Relaxed structures from a DFT study of Mg on Ga's site at the perfect basal screw dislocation in GaN (P63mc)

They can include metastable forms and reference structures, such as a clean host or a free molecule. Learned potentials proposed many of the starting structures, and made any amorphous part.

The defect in the dipole's cell (Ga287MgN288, charge -1), relaxed in r2SCAN:
576
Lattice="16.6421 -15.5336 1.5917 16.5744 15.5336 -1.592 0 0 12.7345" pbc="T T T"
N 23.266 7.444 -0.682
Ga 10.363 8.087 -0.628
N 12.205 7.448 -0.476
Ga 21.431 8.09 -0.514
N 21.435 10.045 -0.493
Ga 12.21 10.665 -0.487
N 21.426 4.875 -0.407
Ga 12.218 5.5 -0.419
N 17.736 7.458 -0.407
Ga 15.896 8.092 -0.399
N 15.899 10.04 -0.401
Ga 17.736 10.681 -0.395
Ga 21.407 2.919 -0.251
N 15.903 4.864 -0.315
Ga 17.739 5.508 -0.325
N 17.736 12.631 -0.32
Ga 15.894 13.267 -0.295
N 12.204 2.261 -0.185
N 17.722 2.274 -0.139
Ga 15.892 2.914 -0.148
N 15.924 -0.318 0.133
Ga 17.755 0.327 0.104
N 21.411 -0.326 0.171
Ga 12.241 0.316 0.18
N 3.862 2.275 0.211
Ga 29.731 2.902 0.219
N 17.767 -2.904 0.316
Ga 15.93 -2.268 0.295
Ga 23.235 0.316 0.263
N 12.246 -2.919 0.39
Ga 21.456 -2.272 0.398
N 10.43 -0.326 0.378
N 25.997 2.241 0.391
Ga 10.413 -2.27 0.534
Ga 23.306 -4.856 0.639
N 23.283 -2.917 0.591
Ga 7.61 2.903 0.562
N 7.613 4.85 0.609
Ga 26.049 5.482 0.643
N 10.405 -5.5 0.657
N 27.01 -5.499 0.937
Ga 6.7 -4.85 0.941
N 9.43 7.44 0.949
Ga 24.201 8.083 0.888
N 6.69 -2.893 0.967
Ga 27.025 -2.267 1.044
Ga 24.213 2.888 1.038
N 24.216 4.851 0.987
Ga 9.444 5.491 0.962
N 27.058 -0.372 1.148
N 20.498 7.462 1.092
Ga 13.134 8.085 1.124
N 13.139 10.028 1.111
Ga 20.503 10.679 1.115
N 28.863 -2.934 1.207
Ga 4.854 -2.272 1.177
N 9.393 2.245 1.243
N 13.146 4.858 1.197
Ga 20.501 5.511 1.186
N 14.975 7.45 1.193
Ga 18.66 8.095 1.178
N 18.663 10.046 1.188
Ga 14.973 10.677 1.193
Ga 6.645 0.349 1.32
N 18.661 4.872 1.272
Ga 14.981 5.502 1.264
N 14.978 12.624 1.281
Ga 18.657 13.268 1.28
N 4.84 -0.32 1.393
Ga 28.817 0.301 1.42
N 20.469 2.275 1.383
Ga 13.135 2.912 1.397
Ga 18.648 2.92 1.43
N 32.542 -0.318 1.463
Ga 1.148 0.329 1.486
N 14.967 2.27 1.459
N 15.001 -13.261 1.736
N 18.676 -0.316 1.722
Ga 15 0.321 1.708
Ga 20.506 0.335 1.729
Ga 18.68 -12.612 1.757
N 13.175 -0.324 1.787
N 28.8 2.259 1.801
Ga 4.795 2.926 1.842
N 18.699 -10.662 1.915
Ga 15.012 -10.035 1.928
N 15.008 -2.91 1.904
Ga 18.692 -2.265 1.899
N 24.182 -0.329 1.906
N 13.181 -10.677 1.999
Ga 20.535 -10.021 1.999
N 15.009 -8.081 1.996
Ga 18.696 -7.438 2.008
N 18.697 -5.489 1.995
Ga 15.01 -4.86 1.993
N 20.527 -2.902 1.997
Ga 13.171 -2.274 1.954
Ga 9.446 0.317 1.961
N 6.591 2.241 2.026
Ga 26.964 2.899 2.008
N 20.535 -8.075 2.093
Ga 13.167 -7.45 2.067
N 13.172 -5.499 2.077
Ga 20.54 -4.852 2.063
N 9.463 -8.091 2.241
N 9.463 -2.907 2.167
Ga 24.227 -2.238 2.185
N 26.996 4.861 2.193
Ga 6.664 5.491 2.19
Ga 24.237 -7.445 2.297
N 24.242 -5.495 2.257
Ga 9.472 -4.859 2.262
N 7.633 -5.492 2.511
Ga 26.077 -4.834 2.514
Ga 7.64 -2.258 2.548
N 23.266 7.449 2.5
N 26.062 -2.888 2.606
N 10.388 4.848 2.595
Ga 23.271 5.49 2.589
Ga 10.364 8.089 2.553
N 12.205 7.448 2.709
Ga 21.431 8.091 2.669
N 21.434 10.046 2.691
Ga 12.209 10.672 2.694
N 3.922 -2.901 2.768
Ga 29.776 -2.269 2.824
N 7.688 -0.313 2.759
Mg 26.018 0.305 2.836
N 23.205 2.262 2.757
Ga 10.377 2.906 2.832
N 21.425 4.88 2.777
Ga 12.218 5.5 2.765
N 17.736 7.458 2.777
Ga 15.896 8.092 2.785
N 15.9 10.04 2.783
Ga 17.737 10.681 2.788
Ga 21.408 2.927 2.935
N 15.903 4.864 2.869
Ga 17.74 5.508 2.859
N 17.736 12.631 2.864
Ga 15.894 13.269 2.889
N 29.789 -0.323 2.995
Ga 3.902 0.339 3.034
N 12.203 2.261 2.999
N 17.723 2.276 3.045
Ga 15.893 2.915 3.036
N 2.081 -0.316 3.051
Ga 31.603 0.322 3.071
N 17.759 -13.258 3.327
Ga 15.923 -12.619 3.34
N 15.926 -0.318 3.318
Ga 17.757 0.329 3.291
N 21.429 -0.313 3.374
Ga 12.24 0.316 3.364
Ga 23.247 0.354 3.392
N 3.862 2.275 3.394
Ga 29.737 2.907 3.396
N 15.94 -10.668 3.506
Ga 17.774 -10.025 3.512
N 17.768 -2.902 3.501
Ga 15.93 -2.267 3.479
N 21.465 -10.658 3.592
Ga 12.249 -10.037 3.614
N 17.773 -8.075 3.593
Ga 15.932 -7.443 3.586
N 15.935 -5.492 3.587
Ga 17.774 -4.852 3.578
N 12.245 -2.919 3.573
Ga 21.464 -2.263 3.586
N 10.43 -0.326 3.562
N 26.003 2.333 3.622
N 12.241 -8.082 3.666
Ga 21.467 -7.44 3.697
N 21.469 -5.49 3.672
Ga 12.244 -4.868 3.674
Ga 10.413 -2.271 3.717
Ga 7.61 2.903 3.745
Ga 10.398 -7.456 3.82
N 10.404 -5.499 3.84
Ga 23.31 -4.84 3.824
N 23.295 -2.891 3.788
N 7.613 4.851 3.792
Ga 26.05 5.482 3.829
N 23.303 -8.092 3.867
N 27.012 -5.498 4.116
Ga 6.7 -4.85 4.125
Ga 9.443 5.492 4.145
N 9.43 7.442 4.131
Ga 24.202 8.082 4.072
N 6.69 -2.893 4.15
Ga 24.238 2.918 4.223
N 24.209 4.878 4.176
Ga 27.033 -2.233 4.254
N 20.499 7.464 4.276
Ga 13.133 8.088 4.307
N 13.138 10.033 4.294
Ga 20.503 10.68 4.299
N 28.862 -2.925 4.39
Ga 4.854 -2.272 4.36
N 9.392 2.246 4.426
N 13.146 4.858 4.381
Ga 14.981 5.503 4.447
Ga 20.502 5.512 4.371
N 14.974 7.452 4.376
Ga 18.66 8.095 4.361
N 18.663 10.046 4.371
Ga 14.973 10.678 4.376
N 27.107 -0.332 4.484
Ga 6.645 0.349 4.503
N 18.662 4.874 4.457
N 14.978 12.624 4.466
Ga 18.657 13.268 4.464
N 4.84 -0.32 4.577
N 32.542 -0.316 4.646
Ga 28.863 0.318 4.626
N 14.967 2.27 4.643
N 20.47 2.281 4.568
Ga 13.135 2.912 4.581
Ga 18.649 2.923 4.615
Ga 1.149 0.329 4.668
N 15.004 -13.261 4.917
Ga 18.68 -12.612 4.94
N 18.683 -0.313 4.908
Ga 15 0.322 4.892
Ga 20.512 0.343 4.919
N 13.175 -0.324 4.971
N 28.826 2.274 4.989
Ga 4.795 2.926 5.025
N 18.7 -10.661 5.098
Ga 15.013 -10.032 5.11
N 15.008 -2.909 5.087
Ga 13.171 -2.274 5.138
Ga 18.695 -2.263 5.083
Ga 9.445 0.317 5.144
N 13.181 -10.671 5.182
Ga 20.536 -10.02 5.182
N 15.011 -8.079 5.179
Ga 13.169 -7.447 5.249
Ga 18.697 -7.437 5.191
N 18.699 -5.488 5.179
Ga 15.01 -4.859 5.177
Ga 20.541 -4.85 5.247
N 20.529 -2.9 5.181
N 24.311 -0.305 5.155
N 6.591 2.241 5.209
Ga 26.99 2.932 5.16
N 20.536 -8.072 5.275
N 13.173 -5.497 5.261
N 9.464 -8.088 5.426
N 24.242 -5.494 5.44
Ga 9.472 -4.86 5.445
N 9.463 -2.907 5.351
Ga 24.256 -2.246 5.385
N 27.002 4.881 5.392
Ga 6.664 5.49 5.373
Ga 24.236 -7.444 5.479
N 7.633 -5.492 5.695
Ga 26.081 -4.849 5.694
Ga 7.64 -2.258 5.731
N 23.266 7.453 5.689
Ga 10.365 8.086 5.737
N 26.07 -2.909 5.79
N 10.388 4.849 5.778
Ga 23.271 5.496 5.775
N 7.688 -0.313 5.942
N 23.206 2.252 5.939
Ga 12.219 5.5 5.949
N 12.205 7.448 5.892
Ga 21.43 8.093 5.854
N 21.434 10.048 5.874
Ga 12.208 10.674 5.877
N 3.922 -2.901 5.952
Ga 29.779 -2.264 6.007
Ga 26.092 0.328 5.99
Ga 10.377 2.907 6.015
N 21.427 4.881 5.963
Ga 17.74 5.509 6.042
N 17.736 7.459 5.96
Ga 15.896 8.093 5.968
N 15.899 10.041 5.967
Ga 17.737 10.681 5.972
N 17.736 12.631 6.048
Ga 21.412 2.927 6.119
N 15.903 4.865 6.053
Ga 15.895 13.268 6.074
N 2.08 -0.315 6.235
N 29.815 -0.32 6.201
Ga 3.902 0.339 6.218
N 12.203 2.261 6.182
N 17.722 2.276 6.228
Ga 15.893 2.915 6.22
Ga 31.621 0.325 6.264
N 17.761 -13.258 6.51
Ga 15.926 -12.618 6.522
N 15.927 -0.317 6.501
Ga 12.24 0.316 6.547
Ga 17.757 0.329 6.474
N 21.453 -0.315 6.553
Ga 23.271 0.353 6.604
N 3.862 2.275 6.577
Ga 29.749 2.914 6.58
N 15.941 -10.667 6.689
Ga 17.774 -10.025 6.695
N 17.768 -2.902 6.683
Ga 15.931 -2.267 6.663
N 10.429 -0.326 6.745
N 21.464 -10.658 6.775
Ga 12.256 -10.029 6.8
N 12.244 -8.076 6.85
N 17.774 -8.075 6.776
Ga 15.933 -7.442 6.77
N 15.935 -5.492 6.77
Ga 17.774 -4.852 6.761
N 12.245 -2.919 6.757
Ga 21.468 -2.265 6.77
N 26.009 2.256 6.755
Ga 21.467 -7.439 6.881
N 21.471 -5.489 6.855
Ga 12.244 -4.867 6.858
Ga 10.413 -2.271 6.901
Ga 7.609 2.902 6.928
N 23.303 -8.092 7.049
Ga 10.399 -7.454 7.003
N 10.404 -5.498 7.025
Ga 23.312 -4.842 7.008
N 23.301 -2.89 6.972
N 7.613 4.851 6.975
Ga 26.052 5.496 7.013
N 27.013 -5.501 7.301
Ga 6.7 -4.849 7.308
N 6.69 -2.892 7.334
Ga 9.443 5.49 7.329
N 9.43 7.44 7.314
Ga 24.201 8.088 7.258
Ga 27.019 -2.257 7.421
Ga 24.226 2.902 7.407
N 24.22 4.859 7.357
Ga 4.854 -2.271 7.544
N 20.498 7.463 7.46
Ga 13.133 8.089 7.49
Ga 18.66 8.096 7.545
N 13.137 10.035 7.476
Ga 20.503 10.68 7.483
N 28.854 -2.916 7.571
N 27.044 -0.318 7.605
N 9.392 2.246 7.609
N 13.146 4.858 7.564
N 18.662 4.873 7.64
Ga 14.98 5.503 7.631
Ga 20.501 5.512 7.555
N 14.973 7.453 7.56
N 18.663 10.046 7.555
Ga 14.973 10.677 7.56
N 14.975 12.625 7.649
Ga 18.658 13.268 7.648
Ga 6.645 0.349 7.687
N 20.469 2.277 7.749
N 4.84 -0.319 7.76
N 32.548 -0.317 7.837
Ga 28.852 0.317 7.794
N 14.966 2.27 7.826
Ga 13.134 2.912 7.764
Ga 18.648 2.921 7.797
Ga 1.153 0.329 7.856
N 15.013 -13.259 8.105
Ga 18.68 -12.612 8.124
N 18.687 -0.314 8.088
Ga 14.998 0.321 8.074
Ga 20.518 0.339 8.099
N 13.174 -0.324 8.154
N 28.819 2.266 8.164
Ga 4.794 2.925 8.209
N 18.7 -10.661 8.281
Ga 15.018 -10.031 8.296
N 15.007 -2.909 8.27
Ga 13.17 -2.273 8.321
Ga 18.695 -2.265 8.266
Ga 9.445 0.317 8.328
Ga 26.987 2.906 8.338
N 13.187 -10.669 8.368
Ga 20.535 -10.021 8.365
N 15.012 -8.079 8.363
Ga 13.17 -7.447 8.435
Ga 18.696 -7.438 8.374
N 13.173 -5.497 8.446
N 18.699 -5.488 8.362
Ga 15.01 -4.859 8.36
Ga 20.541 -4.852 8.43
N 20.53 -2.902 8.362
N 24.292 -0.31 8.363
N 6.591 2.241 8.393
N 20.535 -8.073 8.458
N 9.463 -2.906 8.535
N 9.463 -8.082 8.612
N 24.242 -5.496 8.623
Ga 9.472 -4.858 8.629
Ga 24.249 -2.251 8.577
N 26.997 4.855 8.564
Ga 6.664 5.488 8.557
Ga 24.236 -7.447 8.662
N 7.633 -5.489 8.88
Ga 26.08 -4.853 8.878
Ga 7.64 -2.258 8.915
N 23.267 7.446 8.87
Ga 10.365 8.083 8.921
N 26.069 -2.908 8.969
N 10.388 4.848 8.962
Ga 23.273 5.487 8.957
Ga 21.431 8.091 9.038
N 3.923 -2.901 9.136
N 7.688 -0.313 9.127
N 23.2 2.244 9.122
N 21.427 4.877 9.145
Ga 12.219 5.499 9.132
N 12.206 7.447 9.074
N 17.736 7.458 9.144
N 15.899 10.041 9.15
N 21.435 10.046 9.058
Ga 12.207 10.671 9.063
Ga 29.775 -2.268 9.193
Ga 26.052 0.32 9.187
Ga 10.377 2.906 9.199
N 15.902 4.864 9.236
Ga 17.739 5.508 9.226
Ga 15.896 8.092 9.152
Ga 17.737 10.681 9.156
N 17.736 12.631 9.231
Ga 21.406 2.923 9.302
Ga 15.894 13.268 9.257
N 2.084 -0.316 9.421
N 29.789 -0.323 9.371
Ga 3.904 0.339 9.403
Ga 31.608 0.322 9.444
N 12.203 2.261 9.366
N 17.721 2.275 9.41
Ga 15.892 2.915 9.402
N 17.763 -13.258 9.696
Ga 15.929 -12.618 9.71
N 15.924 -0.318 9.682
N 21.442 -0.32 9.738
Ga 12.24 0.316 9.731
Ga 17.755 0.328 9.653
Ga 15.93 -2.268 9.845
Ga 23.257 0.344 9.815
N 3.863 2.275 9.762
Ga 29.741 2.907 9.766
N 15.942 -10.667 9.875
Ga 17.776 -10.025 9.88
Ga 17.774 -4.854 9.945
N 12.245 -2.919 9.941
N 17.766 -2.904 9.865
N 10.43 -0.326 9.929
N 25.999 2.251 9.927
N 21.464 -10.659 9.958
Ga 12.253 -10.036 9.982
N 12.241 -8.082 10.034
N 17.773 -8.075 9.96
Ga 15.933 -7.443 9.954
N 15.934 -5.493 9.954
N 21.468 -5.493 10.038
Ga 12.244 -4.867 10.043
Ga 21.462 -2.27 9.954
Ga 21.466 -7.443 10.064
Ga 10.413 -2.27 10.085
Ga 7.61 2.903 10.112
N 23.302 -8.095 10.232
Ga 10.399 -7.452 10.189
N 10.405 -5.497 10.209
Ga 23.309 -4.849 10.193
N 23.294 -2.899 10.154
N 7.613 4.851 10.16
Ga 26.051 5.483 10.194
Ga 24.202 8.082 10.441
N 27.012 -5.504 10.483
Ga 6.7 -4.849 10.493
N 6.691 -2.893 10.518
N 24.218 4.853 10.539
Ga 9.444 5.49 10.513
N 9.431 7.439 10.499
Ga 27.016 -2.265 10.607
Ga 24.214 2.895 10.595
N 20.498 7.462 10.643
Ga 4.854 -2.271 10.728
N 13.146 4.858 10.748
Ga 20.501 5.51 10.738
N 14.974 7.451 10.744
Ga 13.133 8.086 10.674
Ga 18.66 8.095 10.729
N 13.138 10.03 10.658
N 18.663 10.045 10.739
Ga 14.972 10.676 10.744
Ga 20.503 10.679 10.666
N 28.853 -2.92 10.757
N 27.032 -0.327 10.757
N 9.393 2.246 10.793
N 18.661 4.873 10.823
Ga 14.981 5.502 10.814
N 14.977 12.623 10.831
Ga 18.657 13.268 10.831
N 4.841 -0.32 10.945
Ga 6.646 0.349 10.871
N 20.464 2.275 10.931
Ga 13.135 2.911 10.948
N 32.544 -0.317 11.015
Ga 1.15 0.329 11.037
Ga 28.839 0.31 10.981
N 14.967 2.27 11.009
Ga 18.646 2.921 10.98
N 15.005 -13.262 11.287
Ga 18.681 -12.612 11.309
N 13.175 -0.324 11.337
N 18.673 -0.317 11.268
Ga 15 0.321 11.258
Ga 20.501 0.336 11.279
N 28.809 2.259 11.347
Ga 18.69 -2.266 11.448
Ga 4.795 2.926 11.393
N 18.7 -10.662 11.466
Ga 15.015 -10.033 11.479
Ga 20.536 -10.022 11.549
N 15.01 -8.081 11.547
N 18.696 -5.491 11.545
Ga 15.01 -4.86 11.544
N 15.008 -2.91 11.454
N 20.522 -2.908 11.542
Ga 13.171 -2.273 11.505
N 24.282 -0.318 11.536
Ga 9.446 0.318 11.512
Ga 26.976 2.894 11.532
N 13.182 -10.675 11.551
N 20.535 -8.075 11.642
Ga 13.168 -7.451 11.619
Ga 18.696 -7.439 11.558
N 13.172 -5.5 11.629
Ga 20.538 -4.857 11.613
N 6.591 2.241 11.577
N 9.463 -2.907 11.719
N 26.993 4.847 11.746
Ga 6.664 5.489 11.742
N 9.464 -8.092 11.794
Ga 24.235 -7.453 11.846
N 24.24 -5.505 11.805
Ga 9.472 -4.859 11.813
Ga 24.244 -2.26 11.758
N 7.634 -5.493 12.062
Ga 26.077 -4.86 12.061
N 26.061 -2.922 12.145
Ga 7.64 -2.257 12.099
N 10.388 4.848 12.146
Ga 23.272 5.485 12.142
N 3.922 -2.902 12.319
N 7.689 -0.313 12.31
N 23.195 2.234 12.302
Ga 29.776 -2.269 12.38
Ga 26.05 0.291 12.387
Ga 10.378 2.906 12.383
N 29.798 -0.324 12.546
N 2.081 -0.316 12.603
Ga 3.902 0.339 12.586
Ga 31.608 0.322 12.625
N 17.759 -13.258 12.879
Ga 15.924 -12.62 12.894
N 15.94 -10.668 13.057
N 21.464 -10.658 13.143
Ga 17.774 -10.026 13.064
N 17.773 -8.076 13.144
Ga 15.932 -7.444 13.138
N 15.934 -5.493 13.138
Ga 17.773 -4.854 13.129
Ga 12.249 -10.042 13.166
N 12.24 -8.086 13.217
Ga 21.465 -7.444 13.249
N 21.464 -5.497 13.222
Ga 12.244 -4.868 13.226
N 23.302 -8.093 13.419
Ga 10.398 -7.455 13.371
